Relaxed structures from a DFT study of an adlayer of CH on Si-terminated C49-TiSi2(021) (axes a < c < b)

They can include metastable forms and reference structures, such as a clean host or a free molecule. Learned potentials proposed many of the starting structures, and made any amorphous part.

A slab (CHSi60Ti30), relaxed in rev-vdW-DF2 with the first 50 atoms held:
92
Lattice="11.7086 0 0 -1.6479 11.592 0 0 0 25" pbc="T T F"
Si 1.822 2.099 6
Si 10.859 4.418 6
Si 8.188 6.736 6
Si 5.517 9.055 6
Si 2.845 11.373 6
Si 8.806 2.053 6.371
Si 6.135 4.371 6.371
Si 3.464 6.689 6.371
Si 0.793 9.008 6.371
Si 9.83 11.326 6.371
Ti 7.108 0.096 7.026
Ti 4.437 2.414 7.026
Ti 1.766 4.732 7.026
Ti -0.906 7.051 7.026
Ti 8.132 9.369 7.026
Ti 11.299 2.226 7.299
Ti 8.627 4.544 7.299
Ti 5.956 6.863 7.299
Ti 3.285 9.181 7.299
Ti 0.614 11.499 7.299
Si 9.6 0.269 7.954
Si 6.929 2.587 7.954
Si 4.258 4.906 7.954
Si 1.586 7.224 7.954
Si -1.085 9.543 7.954
Si 4.876 0.222 8.325
Si 2.205 2.541 8.325
Si -0.466 4.859 8.325
Si 8.571 7.177 8.325
Si 5.9 9.496 8.325
Si 0.732 0.844 9.162
Si 9.77 3.162 9.162
Si 7.098 5.481 9.162
Si 4.427 7.799 9.162
Si 1.756 10.117 9.162
Si 7.717 0.797 9.533
Si 5.045 3.115 9.533
Si 2.374 5.434 9.533
Si -0.297 7.752 9.533
Si 8.74 10.07 9.533
Ti 3.347 1.158 10.188
Ti 0.676 3.477 10.188
Ti 9.713 5.795 10.188
Ti 7.042 8.114 10.188
Ti 4.371 10.432 10.188
Ti 10.209 0.97 10.46
Ti 7.538 3.289 10.46
Ti 4.866 5.607 10.46
Ti 2.195 7.926 10.46
Ti -0.476 10.244 10.46
Si 5.84 1.344 11.122
Si 3.17 3.656 11.131
Si 0.502 5.971 11.131
Si 9.546 8.29 11.122
Si 6.859 10.601 11.15
Si 1.15 1.328 11.516
Si 10.19 3.644 11.516
Si 7.515 5.962 11.509
Si 4.838 8.273 11.521
Si 2.173 10.597 11.509
Si 8.722 1.95 12.325
Si 6.047 4.277 12.33
Si 3.375 6.587 12.338
Si 0.712 8.907 12.33
Si 9.74 11.228 12.325
Si 3.925 1.829 12.8
Si 1.264 4.154 12.809
Si 10.296 6.462 12.8
Si 7.651 8.758 12.773
Si 4.922 11.126 12.774
Ti 11.26 2.181 13.346
Ti 8.579 4.499 13.336
Ti 0.576 11.445 13.336
Ti 5.915 6.825 13.385
Ti 3.253 9.135 13.385
Ti 6.46 2.063 13.604
Ti 3.8 4.36 13.589
Ti 1.11 6.694 13.589
Ti 10.17 9.005 13.604
Ti 7.491 11.33 13.623
Si 5.864 9.454 14.308
Si 4.782 0.162 14.354
Si 2.126 2.447 14.353
Si -0.548 4.768 14.353
Si 8.524 7.076 14.354
Si 8.891 2.152 14.638
Si 9.917 11.423 14.638
Si 6.2 4.474 14.655
Si 3.533 6.769 14.687
Si 0.885 9.086 14.655
C 4.746 8.166 15.008
H 4.814 8.245 16.108

A slab (CHSi60Ti30), relaxed in rev-vdW-DF2 with the first 50 atoms held:
92
Lattice="11.7086 0 0 -1.6479 11.592 0 0 0 25" pbc="T T F"
Si 1.822 2.099 6
Si 10.859 4.418 6
Si 8.188 6.736 6
Si 5.517 9.055 6
Si 2.845 11.373 6
Si 8.806 2.053 6.371
Si 6.135 4.371 6.371
Si 3.464 6.689 6.371
Si 0.793 9.008 6.371
Si 9.83 11.326 6.371
Ti 7.108 0.096 7.026
Ti 4.437 2.414 7.026
Ti 1.766 4.732 7.026
Ti -0.906 7.051 7.026
Ti 8.132 9.369 7.026
Ti 11.299 2.226 7.299
Ti 8.627 4.544 7.299
Ti 5.956 6.863 7.299
Ti 3.285 9.181 7.299
Ti 0.614 11.499 7.299
Si 9.6 0.269 7.954
Si 6.929 2.587 7.954
Si 4.258 4.906 7.954
Si 1.586 7.224 7.954
Si -1.085 9.543 7.954
Si 4.876 0.222 8.325
Si 2.205 2.541 8.325
Si -0.466 4.859 8.325
Si 8.571 7.177 8.325
Si 5.9 9.496 8.325
Si 0.732 0.844 9.162
Si 9.77 3.162 9.162
Si 7.098 5.481 9.162
Si 4.427 7.799 9.162
Si 1.756 10.117 9.162
Si 7.717 0.797 9.533
Si 5.045 3.115 9.533
Si 2.374 5.434 9.533
Si -0.297 7.752 9.533
Si 8.74 10.07 9.533
Ti 3.347 1.158 10.188
Ti 0.676 3.477 10.188
Ti 9.713 5.795 10.188
Ti 7.042 8.114 10.188
Ti 4.371 10.432 10.188
Ti 10.209 0.97 10.46
Ti 7.538 3.289 10.46
Ti 4.866 5.607 10.46
Ti 2.195 7.926 10.46
Ti -0.476 10.244 10.46
Si 5.841 1.335 11.137
Si 3.174 3.657 11.132
Si 0.499 5.971 11.137
Si 9.535 8.29 11.137
Si 6.865 10.607 11.137
Si 1.148 1.323 11.511
Si 10.182 3.638 11.513
Si 7.509 5.96 11.515
Si 4.844 8.273 11.515
Si 2.169 10.593 11.513
Si 8.712 1.941 12.318
Si 6.029 4.256 12.32
Si 3.365 6.567 12.32
Si 0.695 8.898 12.318
Si 9.741 11.223 12.326
Si 3.927 1.819 12.808
Si 1.248 4.143 12.808
Si 10.288 6.461 12.817
Si 7.619 8.778 12.814
Si 4.948 11.095 12.817
Ti 11.253 2.17 13.332
Ti 8.589 4.503 13.34
Ti 3.249 9.138 13.341
Ti 0.564 11.447 13.332
Ti 5.911 6.811 13.384
Ti 6.474 2.045 13.61
Ti 3.768 4.342 13.623
Ti 1.113 6.697 13.611
Ti 10.156 9.006 13.607
Ti 7.487 11.322 13.607
Si 4.804 0.139 14.367
Si 2.116 2.438 14.357
Si -0.539 4.776 14.367
Si 8.499 7.083 14.371
Si 5.817 9.412 14.371
Si 8.912 2.14 14.628
Si 0.864 9.126 14.628
Si 9.913 11.422 14.64
Si 6.239 4.428 14.664
Si 3.506 6.802 14.663
C 4.941 5.694 15.132
H 4.949 5.704 16.235

A slab (C3H3Si60Ti30), relaxed in rev-vdW-DF2 with the first 50 atoms held:
96
Lattice="11.7086 0 0 -1.6479 11.592 0 0 0 25" pbc="T T F"
Si 1.822 2.099 6
Si 10.859 4.418 6
Si 8.188 6.736 6
Si 5.517 9.055 6
Si 2.845 11.373 6
Si 8.806 2.053 6.371
Si 6.135 4.371 6.371
Si 3.464 6.689 6.371
Si 0.793 9.008 6.371
Si 9.83 11.326 6.371
Ti 7.108 0.096 7.026
Ti 4.437 2.414 7.026
Ti 1.766 4.732 7.026
Ti -0.906 7.051 7.026
Ti 8.132 9.369 7.026
Ti 11.299 2.226 7.299
Ti 8.627 4.544 7.299
Ti 5.956 6.863 7.299
Ti 3.285 9.181 7.299
Ti 0.614 11.499 7.299
Si 9.6 0.269 7.954
Si 6.929 2.587 7.954
Si 4.258 4.906 7.954
Si 1.586 7.224 7.954
Si -1.085 9.543 7.954
Si 4.876 0.222 8.325
Si 2.205 2.541 8.325
Si -0.466 4.859 8.325
Si 8.571 7.177 8.325
Si 5.9 9.496 8.325
Si 0.732 0.844 9.162
Si 9.77 3.162 9.162
Si 7.098 5.481 9.162
Si 4.427 7.799 9.162
Si 1.756 10.117 9.162
Si 7.717 0.797 9.533
Si 5.045 3.115 9.533
Si 2.374 5.434 9.533
Si -0.297 7.752 9.533
Si 8.74 10.07 9.533
Ti 3.347 1.158 10.188
Ti 0.676 3.477 10.188
Ti 9.713 5.795 10.188
Ti 7.042 8.114 10.188
Ti 4.371 10.432 10.188
Ti 10.209 0.97 10.46
Ti 7.538 3.289 10.46
Ti 4.866 5.607 10.46
Ti 2.195 7.926 10.46
Ti -0.476 10.244 10.46
Si 5.84 1.332 11.134
Si 3.158 3.656 11.138
Si 0.497 5.981 11.119
Si 9.546 8.289 11.119
Si 6.87 10.596 11.138
Si 1.143 1.326 11.514
Si 10.188 3.649 11.511
Si 7.521 5.964 11.511
Si 4.847 8.274 11.514
Si 2.17 10.595 11.506
Si 8.732 1.962 12.332
Si 6.056 4.284 12.332
Si 3.387 6.593 12.332
Si 0.714 8.917 12.33
Si 9.745 11.236 12.332
Si 3.928 1.834 12.734
Si 4.957 11.102 12.734
Si 1.235 4.182 12.77
Si 10.303 6.474 12.801
Si 7.661 8.767 12.77
Ti 11.282 2.198 13.386
Ti 8.599 4.512 13.355
Ti 5.93 6.843 13.386
Ti 3.258 9.156 13.406
Ti 0.592 11.47 13.406
Ti 6.476 2.065 13.602
Ti 3.812 4.374 13.591
Ti 1.131 6.704 13.57
Ti 10.173 9.018 13.57
Ti 7.489 11.345 13.591
Si 4.846 0.187 14.313
Si 2.156 2.522 14.307
Si 5.888 9.445 14.307
Si -0.549 4.812 14.351
Si 8.535 7.089 14.351
Si 8.901 2.148 14.653
Si 6.217 4.478 14.653
Si 3.537 6.784 14.681
Si 0.865 9.091 14.687
Si 9.913 11.411 14.681
C 1.053 1.222 15.013
C 4.756 8.171 15.013
C 2.079 10.489 15.011
H 1.142 1.291 16.111
H 4.813 8.267 16.111
H 2.153 10.572 16.11

A slab (C3H3Si60Ti30), relaxed in rev-vdW-DF2 with the first 50 atoms held:
96
Lattice="11.7086 0 0 -1.6479 11.592 0 0 0 25" pbc="T T F"
Si 1.822 2.099 6
Si 10.859 4.418 6
Si 8.188 6.736 6
Si 5.517 9.055 6
Si 2.845 11.373 6
Si 8.806 2.053 6.371
Si 6.135 4.371 6.371
Si 3.464 6.689 6.371
Si 0.793 9.008 6.371
Si 9.83 11.326 6.371
Ti 7.108 0.096 7.026
Ti 4.437 2.414 7.026
Ti 1.766 4.732 7.026
Ti -0.906 7.051 7.026
Ti 8.132 9.369 7.026
Ti 11.299 2.226 7.299
Ti 8.627 4.544 7.299
Ti 5.956 6.863 7.299
Ti 3.285 9.181 7.299
Ti 0.614 11.499 7.299
Si 9.6 0.269 7.954
Si 6.929 2.587 7.954
Si 4.258 4.906 7.954
Si 1.586 7.224 7.954
Si -1.085 9.543 7.954
Si 4.876 0.222 8.325
Si 2.205 2.541 8.325
Si -0.466 4.859 8.325
Si 8.571 7.177 8.325
Si 5.9 9.496 8.325
Si 0.732 0.844 9.162
Si 9.77 3.162 9.162
Si 7.098 5.481 9.162
Si 4.427 7.799 9.162
Si 1.756 10.117 9.162
Si 7.717 0.797 9.533
Si 5.045 3.115 9.533
Si 2.374 5.434 9.533
Si -0.297 7.752 9.533
Si 8.74 10.07 9.533
Ti 3.347 1.158 10.188
Ti 0.676 3.477 10.188
Ti 9.713 5.795 10.188
Ti 7.042 8.114 10.188
Ti 4.371 10.432 10.188
Ti 10.209 0.97 10.46
Ti 7.538 3.289 10.46
Ti 4.866 5.607 10.46
Ti 2.195 7.926 10.46
Ti -0.476 10.244 10.46
Si 5.835 1.327 11.147
Si 3.177 3.657 11.109
Si 0.5 5.961 11.135
Si 9.526 8.29 11.135
Si 6.868 10.616 11.109
Si 1.154 1.323 11.502
Si 10.187 3.64 11.513
Si 7.513 5.961 11.513
Si 4.843 8.284 11.502
Si 2.174 10.599 11.523
Si 8.721 1.965 12.332
Si 6.06 4.274 12.332
Si 3.383 6.606 12.329
Si 0.712 8.915 12.338
Si 9.758 11.235 12.329
Si 10.305 6.478 12.736
Si 3.912 1.862 12.774
Si 1.282 4.121 12.761
Si 7.594 8.805 12.761
Si 4.987 11.091 12.774
Ti 11.266 2.193 13.382
Ti 8.612 4.527 13.405
Ti 5.928 6.826 13.382
Ti 3.261 9.152 13.392
Ti 0.588 11.472 13.393
Ti 6.473 2.062 13.588
Ti 3.79 4.395 13.572
Ti 1.145 6.684 13.589
Ti 10.151 9.03 13.589
Ti 7.513 11.326 13.572
Si 4.84 0.181 14.295
Si 2.152 2.481 14.348
Si -0.484 4.808 14.3
Si 8.523 7.153 14.3
Si 5.848 9.436 14.348
Si 8.878 2.145 14.682
Si 6.216 4.455 14.682
Si 3.541 6.783 14.659
Si 0.869 9.096 14.681
Si 9.912 11.416 14.659
C 10.099 3.531 15.011
C 7.418 5.859 15.011
C 2.079 10.488 15.013
H 10.159 3.627 16.11
H 7.506 5.93 16.11
H 2.151 10.57 16.111

A slab (C3H3Si60Ti30), relaxed in rev-vdW-DF2 with the first 50 atoms held:
96
Lattice="11.7086 0 0 -1.6479 11.592 0 0 0 25" pbc="T T F"
Si 1.822 2.099 6
Si 10.859 4.418 6
Si 8.188 6.736 6
Si 5.517 9.055 6
Si 2.845 11.373 6
Si 8.806 2.053 6.371
Si 6.135 4.371 6.371
Si 3.464 6.689 6.371
Si 0.793 9.008 6.371
Si 9.83 11.326 6.371
Ti 7.108 0.096 7.026
Ti 4.437 2.414 7.026
Ti 1.766 4.732 7.026
Ti -0.906 7.051 7.026
Ti 8.132 9.369 7.026
Ti 11.299 2.226 7.299
Ti 8.627 4.544 7.299
Ti 5.956 6.863 7.299
Ti 3.285 9.181 7.299
Ti 0.614 11.499 7.299
Si 9.6 0.269 7.954
Si 6.929 2.587 7.954
Si 4.258 4.906 7.954
Si 1.586 7.224 7.954
Si -1.085 9.543 7.954
Si 4.876 0.222 8.325
Si 2.205 2.541 8.325
Si -0.466 4.859 8.325
Si 8.571 7.177 8.325
Si 5.9 9.496 8.325
Si 0.732 0.844 9.162
Si 9.77 3.162 9.162
Si 7.098 5.481 9.162
Si 4.427 7.799 9.162
Si 1.756 10.117 9.162
Si 7.717 0.797 9.533
Si 5.045 3.115 9.533
Si 2.374 5.434 9.533
Si -0.297 7.752 9.533
Si 8.74 10.07 9.533
Ti 3.347 1.158 10.188
Ti 0.676 3.477 10.188
Ti 9.713 5.795 10.188
Ti 7.042 8.114 10.188
Ti 4.371 10.432 10.188
Ti 10.209 0.97 10.46
Ti 7.538 3.289 10.46
Ti 4.866 5.607 10.46
Ti 2.195 7.926 10.46
Ti -0.476 10.244 10.46
Si 5.845 1.325 11.134
Si 3.159 3.651 11.14
Si 0.492 5.976 11.124
Si 9.538 8.288 11.134
Si 6.872 10.605 11.122
Si 1.14 1.316 11.51
Si 10.184 3.652 11.51
Si 7.524 5.966 11.517
Si 4.844 8.272 11.509
Si 2.172 10.592 11.511
Si 8.718 1.953 12.319
Si 6.049 4.272 12.329
Si 3.373 6.589 12.318
Si 0.709 8.915 12.333
Si 9.744 11.22 12.329
Si 3.927 1.83 12.739
Si 1.232 4.161 12.775
Si 10.301 6.472 12.807
Si 7.631 8.787 12.813
Si 4.977 11.072 12.769
Ti 11.286 2.191 13.376
Ti 8.6 4.51 13.394
Ti 5.931 6.836 13.356
Ti 3.24 9.155 13.376
Ti 0.593 11.468 13.405
Ti 6.463 2.035 13.6
Ti 3.787 4.396 13.602
Ti 1.132 6.69 13.575
Ti 10.168 9.01 13.574
Ti 7.493 11.337 13.582
Si 4.863 0.169 14.332
Si 2.17 2.525 14.334
Si -0.544 4.79 14.355
Si 8.495 7.096 14.357
Si 5.864 9.414 14.358
Si 3.528 6.812 14.635
Si 8.915 2.104 14.669
Si 6.175 4.49 14.676
Si 0.854 9.093 14.686
Si 9.931 11.392 14.677
C 1.065 1.207 15.01
C 2.07 10.483 15.014
C 7.625 3.385 15.133
H 1.15 1.276 16.109
H 2.128 10.581 16.112
H 7.63 3.397 16.236

A slab (C3H3Si60Ti30), relaxed in rev-vdW-DF2 with the first 50 atoms held:
96
Lattice="11.7086 0 0 -1.6479 11.592 0 0 0 25" pbc="T T F"
Si 1.822 2.099 6
Si 10.859 4.418 6
Si 8.188 6.736 6
Si 5.517 9.055 6
Si 2.845 11.373 6
Si 8.806 2.053 6.371
Si 6.135 4.371 6.371
Si 3.464 6.689 6.371
Si 0.793 9.008 6.371
Si 9.83 11.326 6.371
Ti 7.108 0.096 7.026
Ti 4.437 2.414 7.026
Ti 1.766 4.732 7.026
Ti -0.906 7.051 7.026
Ti 8.132 9.369 7.026
Ti 11.299 2.226 7.299
Ti 8.627 4.544 7.299
Ti 5.956 6.863 7.299
Ti 3.285 9.181 7.299
Ti 0.614 11.499 7.299
Si 9.6 0.269 7.954
Si 6.929 2.587 7.954
Si 4.258 4.906 7.954
Si 1.586 7.224 7.954
Si -1.085 9.543 7.954
Si 4.876 0.222 8.325
Si 2.205 2.541 8.325
Si -0.466 4.859 8.325
Si 8.571 7.177 8.325
Si 5.9 9.496 8.325
Si 0.732 0.844 9.162
Si 9.77 3.162 9.162
Si 7.098 5.481 9.162
Si 4.427 7.799 9.162
Si 1.756 10.117 9.162
Si 7.717 0.797 9.533
Si 5.045 3.115 9.533
Si 2.374 5.434 9.533
Si -0.297 7.752 9.533
Si 8.74 10.07 9.533
Ti 3.347 1.158 10.188
Ti 0.676 3.477 10.188
Ti 9.713 5.795 10.188
Ti 7.042 8.114 10.188
Ti 4.371 10.432 10.188
Ti 10.209 0.97 10.46
Ti 7.538 3.289 10.46
Ti 4.866 5.607 10.46
Ti 2.195 7.926 10.46
Ti -0.476 10.244 10.46
Si 5.85 1.344 11.11
Si 3.16 3.646 11.146
Si 0.495 5.975 11.123
Si 9.54 8.286 11.123
Si 6.859 10.597 11.146
Si 1.143 1.317 11.518
Si 10.187 3.649 11.511
Si 7.522 5.962 11.511
Si 4.838 8.272 11.518
Si 2.173 10.598 11.5
Si 8.728 1.948 12.328
Si 6.042 4.279 12.328
Si 3.373 6.586 12.328
Si 0.717 8.92 12.332
Si 9.741 11.222 12.328
Si 3.948 1.808 12.769
Si 1.236 4.172 12.783
Si 10.287 6.457 12.801
Si 7.651 8.767 12.783
Si 4.929 11.118 12.769
Ti 11.285 2.197 13.386
Ti 8.589 4.499 13.389
Ti 5.93 6.845 13.386
Ti 3.251 9.143 13.383
Ti 0.581 11.461 13.383
Ti 6.458 2.044 13.598
Ti 3.798 4.383 13.592
Ti 1.108 6.709 13.573
Ti 10.181 8.996 13.573
Ti 7.5 11.332 13.591
Si 2.186 2.512 14.322
Si 5.874 9.473 14.322
Si 4.821 0.158 14.352
Si -0.549 4.791 14.359
Si 8.515 7.086 14.359
Si 8.922 2.101 14.683
Si 6.167 4.492 14.683
Si 3.522 6.798 14.666
Si 0.873 9.101 14.663
Si 9.93 11.398 14.666
C 1.07 1.206 15.003
C 4.739 8.184 15.003
C 7.617 3.379 15.124
H 1.139 1.284 16.102
H 4.806 8.263 16.102
H 7.616 3.378 16.228

A slab (C5H5Si60Ti30), relaxed in rev-vdW-DF2 with the first 50 atoms held:
100
Lattice="11.7086 0 0 -1.6479 11.592 0 0 0 25" pbc="T T F"
Si 1.822 2.099 6
Si 10.859 4.418 6
Si 8.188 6.736 6
Si 5.517 9.055 6
Si 2.845 11.373 6
Si 8.806 2.053 6.371
Si 6.135 4.371 6.371
Si 3.464 6.689 6.371
Si 0.793 9.008 6.371
Si 9.83 11.326 6.371
Ti 7.108 0.096 7.026
Ti 4.437 2.414 7.026
Ti 1.766 4.732 7.026
Ti -0.906 7.051 7.026
Ti 8.132 9.369 7.026
Ti 11.299 2.226 7.299
Ti 8.627 4.544 7.299
Ti 5.956 6.863 7.299
Ti 3.285 9.181 7.299
Ti 0.614 11.499 7.299
Si 9.6 0.269 7.954
Si 6.929 2.587 7.954
Si 4.258 4.906 7.954
Si 1.586 7.224 7.954
Si -1.085 9.543 7.954
Si 4.876 0.222 8.325
Si 2.205 2.541 8.325
Si -0.466 4.859 8.325
Si 8.571 7.177 8.325
Si 5.9 9.496 8.325
Si 0.732 0.844 9.162
Si 9.77 3.162 9.162
Si 7.098 5.481 9.162
Si 4.427 7.799 9.162
Si 1.756 10.117 9.162
Si 7.717 0.797 9.533
Si 5.045 3.115 9.533
Si 2.374 5.434 9.533
Si -0.297 7.752 9.533
Si 8.74 10.07 9.533
Ti 3.347 1.158 10.188
Ti 0.676 3.477 10.188
Ti 9.713 5.795 10.188
Ti 7.042 8.114 10.188
Ti 4.371 10.432 10.188
Ti 10.209 0.97 10.46
Ti 7.538 3.289 10.46
Ti 4.866 5.607 10.46
Ti 2.195 7.926 10.46
Ti -0.476 10.244 10.46
Si 5.842 1.335 11.126
Si 3.17 3.653 11.126
Si 0.499 5.971 11.126
Si 9.536 8.29 11.126
Si 6.865 10.608 11.126
Si 1.151 1.327 11.502
Si 10.189 3.645 11.502
Si 7.517 5.963 11.502
Si 4.846 8.282 11.502
Si 2.175 10.6 11.502
Si 8.736 1.971 12.326
Si 6.064 4.289 12.326
Si 3.393 6.607 12.326
Si 0.722 8.926 12.326
Si 9.759 11.244 12.326
Si 3.942 1.844 12.739
Si 1.271 4.162 12.739
Si 10.308 6.481 12.739
Si 7.637 8.799 12.739
Si 4.965 11.118 12.739
Ti 11.291 2.217 13.412
Ti 8.62 4.535 13.412
Ti 5.948 6.854 13.412
Ti 3.277 9.172 13.412
Ti 0.606 11.491 13.412
Ti 6.487 2.078 13.575
Ti 3.816 4.397 13.575
Ti 1.145 6.715 13.575
Ti 10.182 9.034 13.575
Ti 7.511 11.352 13.575
Si 4.858 0.201 14.309
Si 2.186 2.52 14.309
Si -0.485 4.838 14.309
Si 8.552 7.156 14.309
Si 5.881 9.475 14.309
Si 8.893 2.153 14.677
Si 6.222 4.471 14.677
Si 3.55 6.789 14.677
Si 0.879 9.108 14.677
Si 9.916 11.426 14.677
C 1.068 1.228 15.01
C 10.105 3.547 15.01
C 7.433 5.865 15.01
C 4.762 8.184 15.01
C 2.091 10.502 15.01
H 1.139 1.312 16.109
H 10.177 3.63 16.109
H 7.506 5.948 16.109
H 4.834 8.267 16.109
H 2.163 10.585 16.109

A slab (C5H5Si60Ti30), relaxed in rev-vdW-DF2 with the first 50 atoms held:
100
Lattice="11.7086 0 0 -1.6479 11.592 0 0 0 25" pbc="T T F"
Si 1.822 2.099 6
Si 10.859 4.418 6
Si 8.188 6.736 6
Si 5.517 9.055 6
Si 2.845 11.373 6
Si 8.806 2.053 6.371
Si 6.135 4.371 6.371
Si 3.464 6.689 6.371
Si 0.793 9.008 6.371
Si 9.83 11.326 6.371
Ti 7.108 0.096 7.026
Ti 4.437 2.414 7.026
Ti 1.766 4.732 7.026
Ti -0.906 7.051 7.026
Ti 8.132 9.369 7.026
Ti 11.299 2.226 7.299
Ti 8.627 4.544 7.299
Ti 5.956 6.863 7.299
Ti 3.285 9.181 7.299
Ti 0.614 11.499 7.299
Si 9.6 0.269 7.954
Si 6.929 2.587 7.954
Si 4.258 4.906 7.954
Si 1.586 7.224 7.954
Si -1.085 9.543 7.954
Si 4.876 0.222 8.325
Si 2.205 2.541 8.325
Si -0.466 4.859 8.325
Si 8.571 7.177 8.325
Si 5.9 9.496 8.325
Si 0.732 0.844 9.162
Si 9.77 3.162 9.162
Si 7.098 5.481 9.162
Si 4.427 7.799 9.162
Si 1.756 10.117 9.162
Si 7.717 0.797 9.533
Si 5.045 3.115 9.533
Si 2.374 5.434 9.533
Si -0.297 7.752 9.533
Si 8.74 10.07 9.533
Ti 3.347 1.158 10.188
Ti 0.676 3.477 10.188
Ti 9.713 5.795 10.188
Ti 7.042 8.114 10.188
Ti 4.371 10.432 10.188
Ti 10.209 0.97 10.46
Ti 7.538 3.289 10.46
Ti 4.866 5.607 10.46
Ti 2.195 7.926 10.46
Ti -0.476 10.244 10.46
Si 5.839 1.331 11.115
Si 3.158 3.655 11.135
Si 0.494 5.975 11.131
Si 9.546 8.289 11.127
Si 6.861 10.593 11.123
Si 1.136 1.325 11.51
Si 10.192 3.639 11.517
Si 7.525 5.969 11.506
Si 4.844 8.267 11.514
Si 2.173 10.588 11.501
Si 8.694 1.924 12.301
Si 6.061 4.285 12.335
Si 3.378 6.589 12.325
Si 0.708 8.912 12.327
Si 9.742 11.23 12.33
Si 3.931 1.829 12.731
Si 4.95 11.103 12.736
Si 1.247 4.178 12.794
Si 10.303 6.484 12.823
Si 7.644 8.762 12.779
Ti 8.614 4.547 13.365
Ti 5.938 6.842 13.402
Ti 3.254 9.161 13.411
Ti 0.614 11.474 13.403
Ti 11.306 2.187 13.457
Ti 6.43 2.076 13.556
Ti 3.822 4.392 13.572
Ti 1.134 6.708 13.569
Ti 10.168 9.057 13.576
Ti 7.49 11.3 13.583
Si 2.224 2.543 14.342
Si 5.88 9.453 14.328
Si 4.868 0.204 14.352
Si -0.543 4.804 14.373
Si 8.532 7.124 14.374
Si 8.905 2.236 14.573
Si 6.195 4.477 14.698
Si 3.526 6.792 14.672
Si 0.862 9.091 14.683
Si 9.92 11.411 14.719
C 1.187 1.173 14.996
C 4.742 8.173 15.015
C 2.091 10.479 14.997
C 10.049 0.97 15.2
C 7.597 3.334 15.211
H 1.225 1.248 16.097
H 4.802 8.27 16.113
H 2.154 10.565 16.098
H 10.173 1.021 16.294
H 7.625 3.35 16.314

A slab (C6H6Si60Ti30), relaxed in rev-vdW-DF2 with the first 50 atoms held:
102
Lattice="11.7086 0 0 -1.6479 11.592 0 0 0 25" pbc="T T F"
Si 1.822 2.099 6
Si 10.859 4.418 6
Si 8.188 6.736 6
Si 5.517 9.055 6
Si 2.845 11.373 6
Si 8.806 2.053 6.371
Si 6.135 4.371 6.371
Si 3.464 6.689 6.371
Si 0.793 9.008 6.371
Si 9.83 11.326 6.371
Ti 7.108 0.096 7.026
Ti 4.437 2.414 7.026
Ti 1.766 4.732 7.026
Ti -0.906 7.051 7.026
Ti 8.132 9.369 7.026
Ti 11.299 2.226 7.299
Ti 8.627 4.544 7.299
Ti 5.956 6.863 7.299
Ti 3.285 9.181 7.299
Ti 0.614 11.499 7.299
Si 9.6 0.269 7.954
Si 6.929 2.587 7.954
Si 4.258 4.906 7.954
Si 1.586 7.224 7.954
Si -1.085 9.543 7.954
Si 4.876 0.222 8.325
Si 2.205 2.541 8.325
Si -0.466 4.859 8.325
Si 8.571 7.177 8.325
Si 5.9 9.496 8.325
Si 0.732 0.844 9.162
Si 9.77 3.162 9.162
Si 7.098 5.481 9.162
Si 4.427 7.799 9.162
Si 1.756 10.117 9.162
Si 7.717 0.797 9.533
Si 5.045 3.115 9.533
Si 2.374 5.434 9.533
Si -0.297 7.752 9.533
Si 8.74 10.07 9.533
Ti 3.347 1.158 10.188
Ti 0.676 3.477 10.188
Ti 9.713 5.795 10.188
Ti 7.042 8.114 10.188
Ti 4.371 10.432 10.188
Ti 10.209 0.97 10.46
Ti 7.538 3.289 10.46
Ti 4.866 5.607 10.46
Ti 2.195 7.926 10.46
Ti -0.476 10.244 10.46
Si 5.842 1.339 11.136
Si 3.175 3.654 11.135
Si 0.504 5.967 11.125
Si 9.537 8.29 11.127
Si 6.86 10.613 11.125
Si 1.149 1.326 11.504
Si 10.188 3.632 11.496
Si 7.515 5.961 11.507
Si 4.834 8.279 11.496
Si 2.174 10.598 11.504
Si 8.709 1.979 12.335
Si 6.065 4.291 12.332
Si 3.405 6.582 12.335
Si 0.725 8.916 12.322
Si 9.749 11.246 12.322
Si 3.898 1.793 12.694
Si 1.286 4.155 12.744
Si 10.327 6.482 12.74
Si 7.635 8.818 12.739
Si 4.956 11.132 12.744
Ti 11.283 2.22 13.409
Ti 8.668 4.543 13.4
Ti 5.948 6.903 13.4
Ti 3.281 9.165 13.409
Ti 0.586 11.468 13.414
Ti 1.162 6.706 13.577
Ti 10.187 9.039 13.562
Ti 7.499 11.368 13.577
Ti 6.376 2.122 13.663
Ti 3.874 4.293 13.663
Si 4.829 0.167 14.297
Si 2.157 2.486 14.296
Si -0.464 4.836 14.314
Si 8.575 7.182 14.292
Si 5.876 9.495 14.314
Si 8.883 2.16 14.686
Si 6.326 4.591 14.66
Si 3.56 6.78 14.686
Si 0.874 9.08 14.677
Si 9.89 11.417 14.677
C 1.052 1.199 15.016
C 10.125 3.538 15.004
C 4.747 8.205 15.004
C 2.062 10.484 15.016
C 5.208 3.304 15.143
C 7.493 5.939 15.086
H 1.137 1.28 16.114
H 4.9 2.95 16.128
H 10.193 3.612 16.104
H 4.81 8.284 16.104
H 2.129 10.58 16.115
H 7.561 6.02 16.184
